Relaxed structures: amorphous Ge25As5S45Te25

A learned potential made each cell by melting and quenching, and DFT then relaxed it at 0 K.

A cell of the glass, with its volume free (As4Ge25S45Te25), relaxed in r2SCAN+rVV10:
99
Lattice="14.3789 0 0 0 14.3789 0 0 0 14.3789" pbc="T T T"
S 9.04 3.824 0.014
S 14.15 2.298 0.279
Ge 0.254 5.543 0.444
Ge 7.837 11.414 0.423
S 4.321 7.29 0.534
S 0.746 7.737 0.515
S 1.372 13.239 0.526
S 7.427 9.241 0.579
As 11.978 2.879 0.808
Te 12.072 5.525 0.806
S 10.025 11.743 0.845
Te 4.197 3.023 0.913
Ge 5.208 9.283 0.962
Ge 2.76 11.755 1.478
S 12.343 13.888 1.686
S 8.829 0.965 1.783
S 6.654 12.74 1.765
Te 5.842 6.016 1.915
Ge 10.164 13.569 2.13
S 1.534 5.034 2.236
S 11.719 8.607 2.387
S 1.481 10.226 2.441
Te 1.257 1.218 2.944
S 3.684 12.981 3.124
S 5.043 9.532 3.169
As 12.52 10.516 3.277
Ge 5.517 11.683 3.387
Ge 13.106 0.689 3.456
Te 11.964 2.999 3.458
Te 0.502 6.582 3.77
S 8.843 6.27 3.851
Ge 10.184 8.01 3.934
S 8.86 9.786 4.136
S 9.706 13.235 4.297
Te 4.727 6.572 4.432
Te 6.412 0.72 4.48
Ge 1.212 11.073 4.486
Ge 10.518 11.166 4.65
Te 4.332 3.876 4.883
S 13.781 9.865 5.071
S 12.941 13.816 5.324
Te 2.116 1.04 5.521
Te 7.353 3.034 5.483
S 6.349 11.571 5.455
Ge 0.724 13.273 5.543
S 2.983 10.34 5.649
S 11.567 7.705 5.72
Te 0.097 4.718 5.779
Ge 8.579 6.054 6.26
Ge 6.036 13.534 6.527
Te 10.857 4.745 6.627
Te 9.798 2.176 6.799
S 10.807 11.098 6.91
S 8.349 8.182 7.106
Ge 10.461 8.919 7.239
Ge 2.823 11.639 7.444
As 3.445 3.992 7.457
Te 3.384 6.575 7.747
S 0.784 12.505 7.656
S 4.118 13.447 7.752
Te 0.612 6.419 7.859
Te 7.923 13.758 8.303
Te 6.888 5.86 8.506
Te 5.652 3.451 8.768
Te 7.528 11.053 8.891
S 3.217 10.089 9.01
S 11.137 7.947 9.136
S 13.857 10.344 9.49
S 11.858 0.757 9.706
Te 9.001 3.401 10.174
Ge 1.52 10.303 10.424
As 13.899 0.084 10.451
Ge 12.226 9.228 10.6
S 0.709 1.989 10.83
Ge 10.89 2.018 11.273
Te 7.298 8.233 11.302
Ge 8.278 10.645 11.32
S 2.069 12.259 11.4
S 3.905 2.532 11.676
S 2.05 8.613 11.742
S 12.128 3.759 11.949
S 12.949 7.534 11.889
Te 10.778 10.958 11.904
Ge 8.477 4.733 12.396
S 13.326 13.839 12.549
Ge 14.177 3.084 12.556
S 6.27 5.103 12.581
Te 9.491 7.115 12.597
S 7.316 12.135 12.74
S 1.039 4.93 12.799
S 10.365 0.564 12.909
S 6.921 1.274 12.855
Ge 0.196 8.592 12.96
Ge 0.56 12.362 13.01
Ge 5.547 3.051 13.086
Te 3.038 1.125 13.497
S 13.707 10.582 13.527
Ge 8.769 1.643 14.018
S 4.043 10.873 14.254

A cell of the glass, with its volume free (As6Ge25S45Te25), relaxed in r2SCAN+rVV10:
101
Lattice="14.4541 0 0 0 14.4541 0 0 0 14.4541" pbc="T T T"
S 13.795 13.457 0.076
Te 10.838 12.037 0.271
S 8.485 4.047 0.567
Te 8.605 10.535 0.77
Ge 0.813 12.019 0.987
S 14.118 10.15 1.44
Ge 1.702 3.346 1.519
S 5.066 13.777 1.542
S 14.324 2.081 1.575
Ge 3.002 0.177 1.716
Ge 8.493 2.116 1.774
S 1.395 5.478 2.129
Te 11.559 7.301 2.601
S 3.198 2.202 2.7
S 1.624 13.168 2.771
Te 7.71 7.904 2.911
Te 10.429 1.105 3.008
As 5.698 9.574 3.019
S 6.835 2.132 3.154
S 4.468 6.249 3.578
Te 2.026 8.993 3.592
Te 8.15 12.487 3.856
Te 12.929 4.505 4.141
Te 10.227 5.298 4.076
As 6.603 5.783 4.064
Te 11.7 9.433 4.38
As 4.303 8.236 4.626
Ge 8.305 1.174 4.816
As 6.604 10.709 5.03
Te 13.336 2 5.191
Te 0.678 7.2 5.178
Te 4.309 11.952 5.341
S 9.479 3.121 5.678
Te 10.112 12.357 5.791
S 5.158 3.6 5.851
S 2.77 1.074 5.978
S 6.851 6.54 6.216
Te 9.927 8.65 6.314
Te 0.448 12.442 6.351
S 1.281 4.284 7.065
Ge 4.418 1.988 7.182
S 6.108 0.558 7.439
Te 11.316 6.552 7.377
As 9.337 14.322 7.422
Ge 14.224 2.698 7.524
As 5.822 5.003 7.527
Ge 1.786 14.292 7.546
Ge 5.056 13.026 7.567
Te 1.028 8.231 7.688
S 3.93 6.236 7.911
S 11.468 0.37 7.987
Te 8.802 3.416 7.965
Te 11.882 10.626 8.277
Ge 12.98 8.215 8.443
Te 6.782 11.413 8.668
Ge 2.687 4.603 8.763
S 0.509 1.087 8.9
Ge 10.984 2.368 8.882
S 12.749 3.741 8.871
Te 14.384 11.582 8.934
S 3.292 13.337 8.919
S 3.913 2.767 9.225
Te 8.517 13.194 9.74
S 7.058 7.189 10.134
S 1.571 5.159 10.637
S 13.351 7.7 10.616
S 3.453 8.477 10.629
S 10.329 2.165 11.021
Te 9.834 9.924 10.977
S 10.471 5.901 11.208
S 12.166 13.629 11.322
S 1.388 13.397 11.356
S 7.361 4.057 11.465
Ge 5.425 7.892 11.543
Ge 11.376 7.945 11.607
Ge 8.312 6.105 11.678
Ge 2.712 6.711 11.782
Ge 12.057 1.263 12.063
S 14.064 2.211 12.181
S 13.794 10.624 12.251
S 4.949 13.467 12.316
Ge 13.941 12.831 12.399
S 6.066 9.758 12.548
S 4.645 6.169 12.759
Ge 8.226 9.246 12.983
Ge 2.85 13.238 13.024
S 1.241 7.464 13.327
Ge 7.355 3.006 13.421
S 8.089 7.061 13.66
Te 8.213 0.495 13.804
S 5.189 2.485 13.799
S 2.044 3.836 13.787
S 11.829 8.141 13.844
Ge 5.616 0.3 14.044
S 2.328 0.645 14.119
Ge 12.611 10.221 14.126
S 11.433 1.664 14.191
Ge 13.335 2.859 14.202
S 13.052 5.076 14.205
S 2.551 11.369 14.191
Ge 0.785 5.588 14.402

A cell of the glass, with its volume free (As4Ge25S45Te25), relaxed in r2SCAN+rVV10:
99
Lattice="14.3356 0 0 0 14.3356 0 0 0 14.3356" pbc="T T T"
Te 9.014 0.14 0.889
S 8.784 10.649 0.864
Ge 7.505 5.553 1.141
S 2.513 8.153 1.086
S 8.431 7.574 1.178
S 5.59 12.535 1.158
Ge 6.283 8.214 1.31
Te 3.057 2.229 1.493
Ge 10.805 5.02 1.787
S 5.433 6.202 1.825
S 0.02 5.625 1.854
Ge 13.092 7.485 1.856
Te 5.699 2.318 2.205
Ge 7.093 11.273 2.207
S 1.822 11.626 2.291
S 8.775 4.195 2.4
Te 12.681 3.388 2.568
Ge 1.651 9.345 2.615
S 11.152 7.009 2.828
S 5.997 9.536 3.07
S 13.771 9.15 3.151
S 0.397 0.404 3.433
Te 10.799 1.422 3.578
S 8.239 12.347 3.811
Ge 0.626 12.544 3.909
S 12.76 12.17 4.253
Te 5.254 3.961 4.44
Ge 12.763 0.069 4.454
As 2.596 6.756 4.452
S 2.606 8.973 4.636
S 4.724 12.085 4.634
Te 14.154 6.316 5.027
S 3.126 0.897 5.298
Ge 6.674 12.859 5.355
S 6.977 0.728 5.606
Te 0.914 3.721 5.738
Ge 5.049 1.855 5.918
S 1.377 12.156 5.986
Ge 3.357 13.148 6.045
S 10.533 9.468 6.474
Te 10.508 5.778 6.612
S 10.179 13.004 6.59
S 13.247 0.721 6.673
Te 3.776 6.156 6.665
As 12.36 3.12 6.763
Te 14.259 7.921 7.212
S 4.53 9.323 7.216
S 7.316 11.771 7.213
S 7.414 4.424 7.362
S 10.257 2.242 7.451
Ge 11.679 7.878 7.591
Ge 11.223 0.306 7.686
Ge 10.765 11.207 7.819
S 4.629 2.243 8.081
Ge 5.35 11.228 8.069
S 4.052 13.07 8.14
Te 1.541 4.522 8.225
S 12.892 11.413 8.412
Ge 8.759 5.752 8.566
S 7.835 7.802 8.83
Ge 6.535 3.023 8.879
Te 13.262 3.553 9.14
S 1.858 10.181 9.12
Ge 3.819 9.121 9.339
S 7.854 1.339 9.569
S 9.44 11.083 9.65
S 11.436 8.018 9.826
S 11.274 -0.001 9.875
Ge 9.369 8.88 10.083
S 5.4 10.491 10.198
Ge 12.643 12.607 10.307
S 5.851 4.31 10.547
S 9.546 4.971 10.511
S 0.435 13.172 10.515
Te 3.551 6.926 10.727
Te 0.85 7.338 11.087
As 0.806 10.005 11.093
Ge 7.778 4.196 11.728
Ge 7.926 1.77 11.781
Te 1.851 2.754 11.868
S 7.4 12.072 12.227
S 9.054 8.624 12.293
Te 11.661 11.323 12.303
Te 3.304 12.497 12.389
S 2.444 10.256 12.634
Ge 0.865 13.428 12.73
Te 10.102 0.797 12.809
Te 13.152 4.49 12.796
Te 5.67 1.051 12.884
Ge 7.682 10.144 13.289
Te 14.323 1.404 13.436
S 6.708 5.172 13.417
Te 10.732 5.457 13.56
S 5.689 9.203 13.725
Te 2.968 4.234 13.944
As 0.504 6.39 13.908
Ge 6.973 13.445 13.99
S 13.246 8.047 14.05
Te 13.554 12.039 14.207

A cell of the glass, with its volume free (As6Ge25S45Te25), relaxed in r2SCAN+rVV10:
101
Lattice="14.5471 0 0 0 14.5471 0 0 0 14.5471" pbc="T T T"
S 6.501 2.271 0.172
Ge 8.126 3.82 0.577
S 10.085 3.016 1.227
S 10.065 7.207 1.183
S 8.999 10.753 1.201
S 12.553 9.827 1.309
Ge 0.192 0.082 1.498
Ge 12.555 12.076 1.564
S 5.146 13.766 1.627
Ge 6.75 0.753 1.804
Te 1.548 9.196 1.819
Ge 5.87 8.298 1.911
S 5.265 10.471 1.893
S 8.676 14.16 1.886
Ge 10.482 9.284 1.951
S 7.202 5.029 2.19
S 0.068 12.513 2.213
S 12.953 1.246 2.307
S 1.974 1.099 2.386
S 4.292 6.811 2.479
Ge 8.707 6.539 2.844
Ge 3.43 10.41 3.141
Ge 3.601 14.274 3.185
S 11.221 12.624 3.308
S 13.248 6.969 3.376
S 7.454 8.287 3.487
S 7.012 1.829 3.769
Ge 0.454 8.245 3.935
S 2.67 12.344 3.926
Ge 8.641 0.26 4.016
Ge 12.159 14.536 3.956
S 10.486 9.44 4.183
Ge 3.758 7.305 4.594
S 3.874 2.937 4.694
Te 10.114 5.474 4.714
Ge 11.586 7.586 4.721
S 1.667 6.598 4.849
S 10.478 1.186 4.882
S 14.512 10.164 5.005
S 4.006 9.439 5.108
As 4.506 0.792 5.269
As 1.762 2.468 5.345
S 7.789 13.27 5.399
S 13.807 14.393 5.471
S 4.885 5.95 5.966
S 2.436 0.485 6.217
S 4.726 12.572 6.46
S 8.295 3.392 6.703
S 12.139 7.973 6.844
Te 7.967 8.385 6.815
Ge 13.277 9.924 6.855
S 11.78 11.639 6.892
Ge 12.972 13.484 7.341
Te 13.328 3.572 7.369
As 8.76 13.88 7.378
Ge 5.798 7.208 7.573
Te 1.451 3.868 7.673
Ge 2.963 11.585 7.676
Ge 7.723 1.594 7.952
Te 5.161 1.527 8.26
Te 0.608 7.055 8.346
Ge 5.338 13.444 8.394
S 11.567 0.26 8.516
Ge 8.365 4.502 8.67
Te 4.495 9.071 8.822
S 7.469 12.828 8.864
Te 0.428 13.045 8.944
S 10.119 5.829 8.968
Ge 9.082 7.849 9.044
Te 14.4 9.682 9.167
As 12.665 1.974 9.442
Te 6.035 5.341 9.428
S 10.551 9.465 9.457
S 3.87 12.462 9.709
S 8.829 2.556 9.803
Te 2.84 7.108 9.9
Te 0.312 0.912 10.34
S 7.891 8.063 10.935
S 6.179 1.084 11.322
Ge 9.449 9.61 11.394
Te 2.295 4.135 11.971
Ge 7.871 2.277 12.147
S 8.617 11.552 12.124
Te 14 4.885 12.174
Te 0.621 8.48 12.452
S 10.496 4.35 12.61
As 8.303 4.67 12.797
Te 5.641 13.785 12.752
S 9.543 0.989 12.889
S 10.923 9.255 13.019
Te 0.445 11.147 12.981
Te 2.818 14.453 13.239
Te 3.978 8.08 13.255
As 11.017 2.459 13.79
Ge 10.076 11.2 13.803
Te 11.849 13.098 13.841
S 0.09 0.228 13.876
Te 6.626 7.856 14.049
Te 2.975 11.811 14.042
Te 3.239 5.482 14.075
Te 13.982 6.55 14.242

A cell of the glass, with its volume free (As4Ge25S45Te25), relaxed in r2SCAN+rVV10:
99
Lattice="14.2716 0 0 0 14.2716 0 0 0 14.2716" pbc="T T T"
S 3.699 1.248 0.447
Te 3.534 6.685 0.414
Ge 2.28 3.025 0.713
Te 7.02 5.455 0.779
S 2.173 10.143 0.825
S 7.879 0.01 1.142
S 0.207 2.161 1.175
Ge 4.288 10.569 1.356
S 11.203 12.237 1.395
Te 13.092 9.236 1.494
S 12.892 5.631 1.911
Ge 10.762 4.967 2.153
Ge 9.177 12.779 2.159
Te 5.517 8.546 2.45
Te 7.454 3.135 2.477
Ge 13.384 3.534 2.522
S 3.324 3.961 2.521
S 7.962 10.968 2.548
S 11.254 2.859 2.845
As 1.071 9.826 2.793
S 4.354 12.295 2.795
S 13.69 14.186 3.124
Ge 12.045 12.77 3.412
S 1.649 7.762 3.534
S 9.632 6.24 3.691
Ge 6.304 11.913 3.74
S 10.049 13.658 4.194
Ge 2.226 3.322 4.304
Ge 7.99 4.802 4.324
S 6.843 13.99 4.404
S 2.453 1.086 4.548
S 0.039 3.687 4.566
Te 3.592 8.689 4.605
S 12.452 10.885 4.552
S 6.221 6.168 4.814
As 0.356 0.54 5.21
Te 5.898 2.466 5.677
S 2.811 4.877 5.828
As 9.581 8.827 5.805
S 6.385 10.953 5.784
S 1.142 12.793 5.898
Te 11.39 4.961 5.963
Ge 5.016 4.859 6.207
Ge 13.433 11.9 6.321
Ge 10.083 12.633 6.346
Te 8.868 3.704 6.518
Ge 6.731 13.07 6.456
Te 11.828 7.646 6.659
S 12.041 13.591 6.879
S 9.768 10.594 7.205
Te 7.964 7.64 7.545
S 8.567 13.737 7.557
S 4.971 13.574 7.688
S 13.744 10.283 7.766
Ge 5.147 1.52 7.982
Te 12.777 3.772 8.034
Te 1.471 7.26 8.065
Te 2.761 2.135 8.644
Te 5.291 5.776 8.649
Te 3.669 8.825 8.713
S 2.88 11.194 8.86
S 6.792 2.094 9.383
Ge 0.736 11.339 9.357
S 0.373 13.565 9.414
S 11.381 11.781 9.82
Ge 3.493 4.289 9.891
Te 8.753 8.771 9.985
S 10.86 0.917 10.059
S 12.158 8.167 10.149
As 11.826 5.053 10.243
Te 1.365 5.824 10.392
Te 6.637 10.506 10.422
S 9.763 4.147 10.647
Ge 12.251 10.157 11.136
S 0.251 10.397 11.301
Ge 11.141 13.378 11.306
Ge 5.781 1.95 11.366
S 4.767 14.263 11.459
Ge 10.923 2.503 11.618
S 12.882 3.58 11.621
Ge 0.428 13.82 11.638
S 4.48 3.719 11.858
S 1.286 1.616 11.96
Te 3.793 7.856 12.125
Ge 11.751 7.279 12.3
S 9.185 12.959 12.378
Ge 5.762 9.466 12.673
Ge 3.01 0.428 12.788
S 7.466 2.304 12.808
S 2.001 12.707 12.756
S 12.811 13.463 12.787
Te 10.521 9.638 13.011
Ge 8.794 0.594 13.439
Te 14.147 8.067 13.507
S 10.645 1.802 13.72
Te 1.337 5.19 13.834
S 5.204 11.378 13.764
Te 7.553 8.333 14.11
Te 9.669 5.407 14.178

A cell of the glass, with its volume free (As6Ge25S45Te25), relaxed in r2SCAN+rVV10:
101
Lattice="14.4905 0 0 0 14.4905 0 0 0 14.4905" pbc="T T T"
S 9.45 7.761 0.063
Te 7.256 0.688 0.476
S 10.407 12.203 0.479
Ge 9.735 14.357 0.475
S 8.91 4.224 0.625
Ge 6.947 5.282 0.576
S 1.117 1.792 0.751
Ge 14.205 3.397 1.382
Te 4.863 4.009 1.407
S 0.767 5.38 1.469
S 1.129 9.503 1.455
S 11.979 9.442 1.91
As 3.98 12.165 1.898
S 13.846 12.615 1.919
S 6.712 6.901 2.114
S 11.047 0.565 2.166
Ge 8.825 7.595 2.198
Ge 11.653 12.904 2.199
Te 4.152 0.296 2.3
S 6.116 11.74 2.398
Ge 13.897 10.439 2.537
As 1.604 0.712 2.733
S 8.645 9.674 2.972
S 12.988 3.161 3.252
S 9.97 5.992 3.319
Ge 10.741 9.998 3.677
S 13.445 6.753 3.84
S 1.991 2.511 4.048
Te 2.487 11.701 4.093
S 11.119 12.122 4.221
S 2.295 7.569 4.495
Te 7.912 1.394 4.572
Ge 6.099 11.574 4.642
Ge 11.412 6.842 4.792
Ge 14.401 2.498 4.869
Te 5.796 3.112 5.052
Te 14.073 10.437 5.145
Ge 0.213 7.947 5.215
Te 5.722 9.111 5.334
Ge 3.193 9.472 5.294
S 13.813 0.367 5.356
S 8.135 12.12 5.358
S 10.841 8.824 5.59
S 4.966 13.197 5.704
Te 9.98 3.642 6.112
Ge 7.063 13.937 6.151
S 11.561 5.507 6.565
Te 14.456 3.929 7.011
S 14.439 7.318 7.351
S 2.426 9.831 7.414
S 3.684 6.413 7.549
S 0.762 12.842 7.543
As 14.174 0.311 7.616
Te 5.304 2.752 7.701
Te 1.739 2.007 7.873
Te 10.296 14.122 7.863
Te 10.838 11.322 7.987
Ge 1.989 7.758 8.172
S 9.418 3.395 8.422
Te 8.448 10.161 8.381
Te 7.736 14.214 8.645
Ge 7.29 3.952 8.907
S 7.056 6.197 8.936
Ge 4.885 6.357 9.452
Te 3.543 11.862 9.611
S 14.462 10.335 9.674
As 0.891 12.348 9.806
S 1.363 7.2 10.256
S 4.133 4.602 10.607
S 4.807 8.255 10.657
S 12.272 12.821 10.85
Te 1.844 1.117 11.044
Te 13.57 1.402 10.983
S 7.415 3.056 10.973
Te 8.58 9.537 11.1
Ge 12.65 10.555 11.136
S 12.232 5.114 11.213
Te 10.886 8.072 11.245
S 5.415 0.316 11.383
Ge 2.86 7.989 11.719
Te 9.197 12.992 11.747
Ge 4.089 12.993 11.835
As 10.091 5.472 11.915
Ge 5.785 4.145 12.061
Ge 13.368 3.631 12.425
S 1.015 4.208 12.49
Te 10.429 0.89 12.613
S 2.317 9.972 12.58
Ge 6.908 13.778 12.781
Ge 12.896 13.865 12.807
S 6.6 6.027 12.97
S 5.643 11.927 13.092
S 14 7.5 13.227
Te 2.033 13.783 13.214
S 13.44 10.947 13.361
S 3.123 6.686 13.548
Te 4.616 2.409 13.657
Ge 1.032 5.982 13.829
Ge 0.477 9.455 13.785
S 12.454 3.231 14.431
As 10.51 5.769 14.39
